Relaxed structures from a DFT study of C on Ga's site at the As core of the 30° Shockley partial in GaAs (F-43m)

They can include metastable forms and reference structures, such as a clean host or a free molecule. Learned potentials proposed many of the starting structures, and made any amorphous part.

The host after the guest has left (288 As and 288 Ga atoms), relaxed in r2SCAN:
576
Lattice="21.4436 -19.6645 0.9696 20.3312 19.6645 -0.8532 0 0 16.0337" pbc="T T T"
As 12.497 9.409 -0.359
Ga 28.727 10.254 -0.292
As 17.191 6.129 -0.185
As 24.153 6.128 -0.153
Ga 19.51 6.939 -0.153
Ga 26.459 6.949 -0.206
As 19.489 9.395 -0.165
As 26.431 9.402 -0.213
Ga 14.829 10.214 -0.233
Ga 21.805 10.211 -0.16
As 14.855 12.676 -0.204
Ga 24.125 13.492 -0.157
As 21.912 2.853 -0.073
Ga 17.246 3.673 -0.12
Ga 24.217 3.674 -0.098
As 21.813 12.668 -0.124
Ga 17.185 13.486 -0.132
As 24.164 15.946 -0.077
Ga 15.099 0.403 0.029
Ga 22.024 0.399 0.045
As 17.251 15.943 -0.042
Ga 19.582 16.775 -0.016
As 12.821 -0.425 0.109
Ga 26.862 -2.859 0.238
Ga 12.931 -2.873 0.255
As 29.297 -6.939 0.404
Ga 10.701 -6.164 0.432
As 10.663 -3.736 0.427
As 31.643 -3.587 0.397
Ga 31.624 -6.07 0.497
As 8.393 -6.975 0.588
Ga 6.141 -2.871 0.714
Ga 33.998 -2.81 0.864
As 6.274 -0.416 0.91
Ga 3.999 0.416 0.956
As 41.207 -0.426 1.121
Ga 38.923 0.413 1.178
As 4.243 2.872 1.212
As 34.163 -0.369 1.291
Ga 6.614 3.659 1.293
As 6.652 6.128 1.385
Ga 34.491 3.749 1.51
As 34.53 6.19 1.539
Ga 8.994 6.923 1.559
Ga 11.33 10.252 1.619
As 11.411 2.799 1.698
As 32.191 2.996 1.679
As 13.685 6.125 1.723
Ga 29.91 7.011 1.671
As 29.89 9.45 1.688
As 9.422 -0.556 1.792
Ga 13.72 3.662 1.8
As 27.623 6.142 1.789
Ga 16.009 6.94 1.804
As 15.999 9.4 1.784
As 22.961 9.391 1.84
Ga 18.323 10.211 1.836
Ga 25.27 10.21 1.801
As 25.265 12.661 1.833
As 18.424 2.855 1.907
As 25.383 2.858 1.91
Ga 20.737 3.667 1.918
Ga 27.68 3.685 1.851
As 20.676 6.122 1.86
Ga 22.989 6.937 1.851
As 18.342 12.67 1.874
Ga 20.663 13.489 1.89
As 23.22 -0.42 2.045
As 30.044 -0.408 1.954
Ga 18.542 0.403 2.05
Ga 25.52 0.404 2.008
As 20.72 15.947 1.978
Ga 23.041 16.782 1.952
As 16.235 -0.412 2.077
Ga 11.603 0.357 2.1
As 18.732 -16.788 2.216
Ga 21.048 -15.96 2.183
As 21.044 -3.686 2.185
Ga 16.38 -2.863 2.199
Ga 23.356 -2.873 2.19
As 21.114 -13.504 2.259
Ga 16.502 -12.666 2.314
Ga 23.437 -12.688 2.271
As 16.505 -10.217 2.332
As 23.457 -10.23 2.295
Ga 18.815 -9.405 2.291
Ga 25.784 -9.421 2.34
As 18.791 -6.952 2.269
As 25.773 -6.961 2.309
Ga 14.141 -6.134 2.335
Ga 21.103 -6.14 2.256
As 14.082 -3.683 2.273
As 28.054 -3.68 2.285
Ga 30.373 -2.822 2.322
Ga 11.866 -9.396 2.446
As 11.836 -6.947 2.45
Ga 28.097 -6.138 2.381
Ga 9.522 -2.855 2.449
Ga 32.169 0.656 2.383
As 30.453 -10.261 2.488
As 32.794 -6.935 2.537
Ga 7.237 -6.179 2.615
As 7.252 -3.745 2.685
Ga 35.134 -6.152 2.759
As 35.19 -3.693 2.848
Ga 37.545 -2.892 2.94
As 2.862 -0.417 2.965
Ga 0.571 0.418 3.037
Ga 7.573 0.391 2.971
As 37.784 -0.439 3.161
Ga 35.502 0.366 3.26
As 7.781 2.839 3.324
As 35.619 2.853 3.464
Ga 10.156 3.589 3.618
As 10.164 6.077 3.603
Ga 33.378 7.006 3.554
Ga 31.086 3.854 3.691
As 31.051 6.268 3.678
Ga 12.49 6.93 3.701
As 12.495 9.406 3.651
Ga 28.736 10.234 3.717
As 14.919 2.847 3.843
As 28.843 2.864 3.842
As 17.185 6.122 3.825
Ga 26.463 6.953 3.799
As 19.487 9.392 3.843
As 26.431 9.404 3.795
Ga 14.825 10.218 3.776
Ga 21.804 10.209 3.849
As 14.847 12.683 3.807
As 21.914 2.852 3.931
Ga 17.241 3.665 3.893
Ga 24.217 3.671 3.908
As 24.157 6.126 3.853
Ga 19.506 6.935 3.857
As 21.815 12.667 3.884
Ga 17.179 13.487 3.881
Ga 24.129 13.489 3.855
As 24.174 15.947 3.937
As 19.751 -0.418 4.046
Ga 22.049 0.399 4.033
Ga 28.916 0.382 3.978
As 17.237 15.945 3.977
Ga 19.567 16.776 3.994
As 26.631 -0.422 4.054
Ga 15.042 0.397 4.075
As 22.195 -16.784 4.181
Ga 17.58 -15.964 4.234
Ga 24.531 -15.962 4.189
As 17.567 -3.687 4.198
As 24.535 -3.694 4.217
Ga 19.87 -2.87 4.175
As 12.728 -0.432 4.177
As 17.645 -13.505 4.302
As 24.596 -13.503 4.277
Ga 19.957 -12.686 4.269
Ga 26.932 -12.694 4.344
As 19.972 -10.228 4.293
Ga 15.347 -9.404 4.343
Ga 22.29 -9.415 4.294
As 15.321 -6.956 4.321
As 22.272 -6.958 4.27
Ga 17.626 -6.139 4.269
Ga 24.593 -6.15 4.297
Ga 12.923 -2.875 4.287
Ga 26.852 -2.868 4.253
As 13.042 -10.221 4.418
As 26.957 -10.229 4.36
As 29.301 -6.935 4.412
As 31.659 -3.584 4.401
Ga 29.291 -9.411 4.465
Ga 10.674 -6.127 4.475
Ga 31.63 -6.069 4.503
As 10.624 -3.667 4.488
As 8.385 -6.987 4.602
Ga 6.162 -2.901 4.731
Ga 34.037 -2.847 4.857
As 6.341 -0.439 4.918
Ga 32.25 0.652 4.867
Ga 4.052 0.419 4.978
As 41.164 -0.423 5.134
Ga 38.873 0.414 5.211
As 4.246 2.878 5.224
As 34.371 -0.433 5.285
Ga 6.6 3.689 5.303
As 6.647 6.148 5.394
Ga 34.51 3.754 5.482
As 34.537 6.193 5.536
As 32.227 2.977 5.641
Ga 8.992 6.929 5.569
Ga 11.329 10.254 5.628
As 11.377 2.78 5.717
As 13.674 6.109 5.735
Ga 29.904 7.01 5.711
As 29.89 9.445 5.712
Ga 13.712 3.64 5.813
Ga 27.671 3.686 5.829
As 27.617 6.141 5.798
Ga 16.003 6.93 5.813
As 15.995 9.392 5.79
As 22.959 9.389 5.849
Ga 18.32 10.204 5.844
Ga 25.269 10.202 5.812
As 25.259 12.652 5.849
As 18.436 2.855 5.912
As 25.375 2.856 5.918
Ga 20.745 3.668 5.925
As 20.68 6.122 5.866
Ga 22.991 6.935 5.856
As 18.34 12.663 5.879
Ga 20.66 13.484 5.896
As 16.303 -0.424 6.045
As 30.24 -0.352 5.95
Ga 18.591 0.403 6.033
Ga 25.484 0.401 6.042
As 20.714 15.942 5.98
Ga 23.031 16.78 5.958
As 23.195 -0.425 6.063
As 18.721 -16.787 6.227
Ga 21.04 -15.958 6.193
As 21.041 -3.689 6.193
Ga 16.407 -2.875 6.197
Ga 23.353 -2.876 6.199
Ga 11.612 0.367 6.247
As 21.11 -13.502 6.268
Ga 16.507 -12.665 6.317
Ga 23.434 -12.684 6.28
As 16.507 -10.217 6.338
As 23.457 -10.225 6.304
Ga 18.816 -9.406 6.299
As 18.791 -6.954 6.276
As 25.78 -6.952 6.319
Ga 14.162 -6.161 6.333
Ga 21.103 -6.143 6.265
As 14.117 -3.712 6.264
As 28.076 -3.66 6.29
Ga 30.402 -2.785 6.321
Ga 11.879 -9.442 6.434
Ga 25.786 -9.414 6.352
As 11.867 -7.007 6.42
Ga 28.108 -6.124 6.388
As 30.452 -10.258 6.498
As 32.789 -6.933 6.548
Ga 7.233 -6.204 6.633
Ga 9.531 -3 6.611
As 7.228 -3.767 6.724
Ga 35.128 -6.15 6.777
As 35.173 -3.69 6.882
As 2.846 -0.418 6.948
Ga 37.522 -2.879 6.957
Ga 0.568 0.421 7.017
Ga 7.342 0.419 7.011
As 37.7 -0.418 7.205
As 9.52 -0.62 7.276
Ga 35.404 0.446 7.342
As 7.757 2.845 7.324
As 35.598 2.904 7.484
Ga 10.153 3.59 7.646
As 10.155 6.075 7.613
Ga 33.378 6.983 7.562
Ga 31.085 3.73 7.679
As 31.071 6.18 7.678
Ga 12.487 6.927 7.711
As 12.493 9.403 7.658
Ga 28.726 10.231 7.729
As 14.946 2.847 7.848
As 28.812 2.885 7.841
As 17.193 6.13 7.832
Ga 26.458 6.941 7.811
As 26.428 9.391 7.806
Ga 14.825 10.21 7.784
As 14.851 12.673 7.812
Ga 28.997 0.44 7.914
As 21.915 2.851 7.942
Ga 17.257 3.676 7.896
Ga 24.218 3.671 7.918
As 24.152 6.124 7.863
Ga 19.512 6.939 7.864
As 19.487 9.394 7.852
Ga 21.803 10.207 7.858
As 21.806 12.663 7.895
Ga 17.181 13.483 7.884
Ga 24.118 13.482 7.867
As 24.143 15.935 7.948
As 26.696 -0.41 8.032
As 17.244 15.941 7.973
Ga 19.571 16.774 7.997
As 12.961 -0.463 8.135
As 19.743 -0.419 8.063
Ga 15.207 0.405 8.053
Ga 22.037 0.397 8.053
As 22.192 -16.783 8.186
Ga 17.578 -15.957 8.248
Ga 24.526 -15.958 8.2
As 17.571 -3.692 8.209
As 24.541 -3.687 8.225
Ga 19.872 -2.872 8.185
As 17.641 -13.5 8.313
As 24.593 -13.501 8.285
Ga 19.954 -12.683 8.279
As 19.972 -10.226 8.302
Ga 22.29 -9.412 8.304
As 15.323 -6.969 8.333
As 22.274 -6.955 8.279
Ga 17.627 -6.145 8.279
Ga 24.596 -6.144 8.306
Ga 12.986 -2.923 8.285
Ga 26.861 -2.86 8.254
Ga 26.93 -12.697 8.362
As 13.039 -10.24 8.429
As 26.955 -10.231 8.373
Ga 15.344 -9.417 8.353
As 29.296 -6.936 8.422
As 31.643 -3.585 8.414
Ga 29.288 -9.412 8.475
Ga 10.735 -6.302 8.469
Ga 31.624 -6.068 8.514
As 10.754 -3.897 8.479
As 8.394 -7.002 8.613
Ga 6.112 -2.892 8.751
Ga 33.998 -2.808 8.88
As 6.154 -0.429 8.948
Ga 3.914 0.433 9.008
As 41.193 -0.426 9.125
Ga 38.912 0.415 9.188
As 4.226 2.879 9.24
As 34.164 -0.367 9.306
Ga 6.6 3.662 9.332
As 6.644 6.129 9.41
Ga 34.489 3.749 9.527
As 34.528 6.19 9.558
Ga 8.988 6.923 9.585
Ga 11.328 10.251 9.636
As 11.429 2.797 9.709
As 32.19 2.994 9.696
As 13.689 6.125 9.739
Ga 29.909 6.998 9.689
As 29.894 9.434 9.708
As 9.582 -0.633 9.835
Ga 13.742 3.664 9.816
As 27.621 6.135 9.807
Ga 16.014 6.941 9.821
As 15.998 9.399 9.801
Ga 25.273 10.209 9.819
As 18.439 2.857 9.922
As 25.381 2.856 9.928
Ga 20.746 3.672 9.934
Ga 27.678 3.68 9.869
As 20.681 6.125 9.876
Ga 22.992 6.939 9.868
As 22.963 9.392 9.858
Ga 18.322 10.21 9.854
As 18.336 12.668 9.891
As 25.268 12.658 9.852
Ga 20.655 13.485 9.908
As 30.042 -0.408 9.972
Ga 25.518 0.402 10.027
As 20.701 15.941 9.994
Ga 23.015 16.775 9.973
As 16.321 -0.422 10.087
As 23.217 -0.421 10.065
Ga 11.78 0.375 10.09
Ga 18.601 0.406 10.063
As 18.726 -16.787 10.233
Ga 21.04 -15.956 10.2
As 21.044 -3.686 10.204
Ga 16.42 -2.875 10.212
Ga 23.356 -2.873 10.208
As 21.109 -13.501 10.277
Ga 16.501 -12.669 10.332
Ga 23.432 -12.686 10.291
As 23.454 -10.228 10.314
Ga 18.814 -9.406 10.31
As 18.792 -6.954 10.288
As 25.77 -6.96 10.33
Ga 14.169 -6.167 10.347
Ga 21.104 -6.141 10.274
As 14.136 -3.718 10.291
As 28.052 -3.679 10.303
Ga 30.372 -2.821 10.34
As 16.505 -10.22 10.352
Ga 25.781 -9.42 10.364
Ga 28.095 -6.137 10.399
Ga 9.582 -3.026 10.439
Ga 32.168 0.655 10.401
As 30.451 -10.262 10.506
Ga 11.89 -9.467 10.462
As 11.886 -7.041 10.467
As 32.792 -6.935 10.554
Ga 7.243 -6.184 10.637
As 7.257 -3.745 10.705
Ga 35.132 -6.153 10.775
As 35.188 -3.693 10.865
Ga 7.493 0.355 10.906
Ga 37.542 -2.892 10.956
As 2.788 -0.425 10.99
Ga 0.518 0.423 11.057
As 37.783 -0.438 11.178
Ga 35.5 0.367 11.28
As 7.815 2.795 11.321
As 35.615 2.856 11.485
As 10.168 6.065 11.615
Ga 33.381 6.996 11.583
Ga 10.19 3.573 11.653
Ga 31.085 3.851 11.71
As 31.051 6.265 11.699
Ga 12.492 6.929 11.717
As 12.494 9.405 11.666
Ga 28.737 10.232 11.732
As 17.194 6.129 11.84
Ga 26.463 6.952 11.817
As 26.433 9.402 11.812
Ga 14.825 10.218 11.793
As 14.845 12.682 11.824
As 14.941 2.853 11.857
As 28.841 2.863 11.861
Ga 17.255 3.674 11.905
Ga 24.217 3.671 11.926
As 24.158 6.126 11.87
Ga 19.512 6.94 11.873
As 19.489 9.395 11.859
Ga 21.805 10.211 11.865
As 21.813 12.666 11.9
Ga 17.176 13.486 11.898
Ga 24.126 13.49 11.87
As 24.168 15.942 11.944
Ga 28.913 0.382 11.997
As 21.915 2.853 11.95
As 17.233 15.944 11.996
Ga 19.561 16.775 12.013
As 12.859 -0.438 12.141
As 19.759 -0.416 12.081
As 26.627 -0.421 12.074
Ga 15.13 0.403 12.057
Ga 22.054 0.401 12.06
As 22.183 -16.783 12.199
Ga 24.521 -15.958 12.217
As 17.575 -3.688 12.228
As 24.532 -3.692 12.238
Ga 19.876 -2.869 12.198
Ga 17.576 -15.962 12.253
As 17.642 -13.504 12.323
As 24.591 -13.501 12.298
Ga 19.954 -12.684 12.289
As 19.969 -10.227 12.313
Ga 22.287 -9.414 12.314
As 22.269 -6.957 12.29
Ga 17.63 -6.139 12.292
Ga 24.59 -6.148 12.317
Ga 12.954 -2.894 12.275
Ga 26.85 -2.867 12.272
Ga 26.932 -12.706 12.376
As 26.957 -10.237 12.382
Ga 15.349 -9.407 12.367
As 15.327 -6.96 12.352
As 29.299 -6.937 12.429
As 31.658 -3.585 12.419
As 13.048 -10.234 12.458
Ga 29.289 -9.413 12.485
Ga 10.715 -6.203 12.458
Ga 31.629 -6.069 12.52
As 10.693 -3.775 12.461
As 8.399 -6.992 12.615
Ga 6.144 -2.865 12.74
Ga 34.037 -2.848 12.875
As 6.282 -0.418 12.913
Ga 32.251 0.651 12.885
Ga 4.005 0.412 12.972
As 41.15 -0.425 13.164
Ga 38.861 0.414 13.237
As 4.248 2.865 13.237
As 34.372 -0.434 13.305
Ga 6.629 3.622 13.33
As 6.658 6.102 13.409
Ga 34.51 3.755 13.506
As 34.537 6.194 13.567
Ga 8.995 6.916 13.585
Ga 11.328 10.251 13.644
As 9.432 -0.579 13.712
As 11.42 2.788 13.727
As 32.227 2.976 13.66
As 13.686 6.123 13.747
Ga 29.904 7.015 13.729
As 29.891 9.451 13.73
Ga 13.728 3.66 13.825
Ga 27.671 3.688 13.847
As 27.618 6.144 13.816
Ga 16.011 6.94 13.828
As 16 9.399 13.807
Ga 25.273 10.212 13.827
As 18.434 2.858 13.932
As 25.375 2.858 13.937
Ga 20.744 3.671 13.943
As 20.681 6.125 13.884
Ga 22.993 6.94 13.874
As 22.963 9.393 13.865
Ga 18.324 10.209 13.86
As 18.343 12.666 13.896
As 25.269 12.662 13.859
Ga 20.662 13.487 13.913
As 30.239 -0.352 13.967
As 20.718 15.943 13.997
Ga 23.036 16.78 13.968
As 16.288 -0.415 14.084
As 23.191 -0.422 14.091
Ga 11.611 0.34 14.115
Ga 18.579 0.406 14.065
Ga 25.481 0.403 14.064
As 18.716 -16.788 14.246
Ga 21.035 -15.958 14.213
As 21.039 -3.686 14.219
Ga 16.398 -2.867 14.218
Ga 23.35 -2.874 14.221
As 21.108 -13.502 14.288
Ga 16.506 -12.663 14.34
Ga 23.432 -12.684 14.301
As 23.457 -10.225 14.322
Ga 18.814 -9.403 14.321
As 18.788 -6.951 14.302
As 25.78 -6.953 14.336
Ga 21.1 -6.14 14.287
As 14.107 -3.693 14.292
As 28.076 -3.661 14.307
Ga 30.401 -2.786 14.339
As 16.505 -10.214 14.365
Ga 25.786 -9.415 14.37
Ga 14.155 -6.143 14.355
Ga 28.108 -6.124 14.405
As 30.453 -10.267 14.512
Ga 11.878 -9.426 14.468
As 11.862 -6.989 14.46
Ga 9.536 -2.868 14.466
As 32.789 -6.935 14.565
Ga 7.241 -6.171 14.638
As 7.253 -3.737 14.711
Ga 35.128 -6.151 14.795
As 35.174 -3.691 14.9
Ga 37.523 -2.88 14.978
As 2.849 -0.421 14.964
Ga 7.617 0.335 15.019
Ga 0.568 0.421 15.045
As 37.7 -0.42 15.233
Ga 35.404 0.444 15.364
As 7.811 2.802 15.356
As 35.6 2.901 15.504
As 10.169 6.076 15.625
Ga 33.374 7 15.589
Ga 10.175 3.589 15.654
Ga 31.086 3.734 15.697
As 31.071 6.186 15.697
Ga 12.492 6.933 15.724
Ga 28.999 0.442 15.931
As 14.931 2.854 15.866
As 28.814 2.888 15.859
As 26.699 -0.409 16.05
As 19.724 -0.416 16.096
As 22.197 -16.784 16.201
Ga 24.535 -15.963 16.212
As 17.555 -3.681 16.237
As 24.543 -3.686 16.242
Ga 19.86 -2.869 16.208
Ga 17.579 -15.958 16.269
As 17.643 -13.501 16.332
As 24.598 -13.505 16.3
Ga 19.956 -12.683 16.299
As 19.974 -10.226 16.321
Ga 22.291 -9.412 16.322
As 22.275 -6.955 16.296
Ga 17.616 -6.135 16.302
Ga 24.597 -6.143 16.322
Ga 26.939 -12.71 16.368
As 26.959 -10.24 16.383
Ga 15.338 -9.401 16.375
As 15.309 -6.95 16.361
As 13.031 -10.217 16.465
Ga 29.29 -9.416 16.489
